Relaxed structures: Ca2AsCl

One point defect at a time was put into strained Ca2AsCl: Cl vacancy; Ca vacancy (4-fold site); Cl-on-As antisite. The perfect cell has 36 atoms. Its lattice was held, and the atoms relaxed.

Ca2AsCl (P3m1), under +1.5% of biaxial strain in the (0001) plane (on the ordered crystal's own axes), relaxed in PBEsol (GPAW):
{"group": "P3m1", "cell": {"a": 4.377, "c": 7.151}, "sites": [["As", "1b", "1/3", "2/3", 0.4542], ["Ca", "1a", 0, 0, 0.6369], ["Ca", "1c", "2/3", "1/3", 0.2384], ["Cl", "1a", 0, 0, 0.0191]]}

A neutral Cl vacancy in Ca2AsCl (P3m1), under +1.5% of biaxial strain in the (0001) plane (on the ordered crystal's own axes), 36-atom cell, spin-polarized, relaxed in PBEsol (GPAW):
{"group": "R3m", "cell": {"a": 13.132, "c": 21.454}, "sites": [["As", "9b", 0.2212, 0.1106, 0.8188], ["As", "9b", 0.2213, 0.1107, 0.1485], ["As", "9b", 0.2219, 0.1109, 0.4861], ["Ca", "3a", 0, 0, 0.2101], ["Ca", "3a", 0, 0, 0.5467], ["Ca", "3a", 0, 0, 0.882], ["Ca", "9b", 0.1048, 0.5524, 0.7454], ["Ca", "9b", 0.1104, 0.2208, 0.746], ["Ca", "9b", 0.1109, 0.2219, 0.4135], ["Ca", "18c", 0.0018, 0.3333, 0.8791], ["Cl", "3a", 0, 0, 0.3386], ["Cl", "3a", 0, 0, 0.6737], ["Cl", "18c", 0.0018, 0.3381, 0.0065]]}

A neutral Ca vacancy (4-fold site) in Ca2AsCl (P3m1), under +1.5% of biaxial strain in the (0001) plane (on the ordered crystal's own axes), 36-atom cell, spin-polarized, relaxed in PBEsol (GPAW):
{"group": "R3m", "cell": {"a": 13.132, "c": 21.454}, "sites": [["As", "9b", 0.2177, 0.1089, 0.1512], ["As", "9b", 0.2215, 0.4429, 0.4842], ["As", "9b", 0.2217, 0.4433, 0.1523], ["Ca", "3a", 0, 0, 0.5453], ["Ca", "3a", 0, 0, 0.8783], ["Ca", "9b", 0.1074, 0.2148, 0.4112], ["Ca", "9b", 0.1105, 0.221, 0.7446], ["Ca", "9b", 0.1106, 0.2212, 0.079], ["Ca", "18c", 0.0009, 0.3354, 0.8797], ["Cl", "3a", 0, 0, 0.0054], ["Cl", "3a", 0, 0, 0.3456], ["Cl", "3a", 0, 0, 0.6729], ["Cl", "18c", 0.0024, 0.3337, 0.6734]]}

A neutral Cl-on-As antisite in Ca2AsCl (P3m1), under +1.5% of biaxial strain in the (0001) plane (on the ordered crystal's own axes), 36-atom cell, spin-polarized, relaxed in PBEsol (GPAW):
{"group": "R3m", "cell": {"a": 13.132, "c": 21.454}, "sites": [["As", "3a", 0, 0, 0.3693], ["As", "3a", 0, 0, 0.7128], ["As", "18c", 0.0015, 0.3296, 0.0407], ["Ca", "9b", 0.1049, 0.5524, 0.4376], ["Ca", "9b", 0.1071, 0.2142, 0.1059], ["Ca", "9b", 0.11, 0.2201, 0.4323], ["Ca", "9b", 0.2143, 0.4286, 0.6307], ["Ca", "9b", 0.2189, 0.1095, 0.6383], ["Ca", "9b", 0.2213, 0.4425, 0.9651], ["Cl", "3a", 0, 0, 0.0209], ["Cl", "9b", 0.0919, 0.5459, 0.8974], ["Cl", "9b", 0.1067, 0.2134, 0.8983], ["Cl", "9b", 0.1085, 0.217, 0.5607]]}
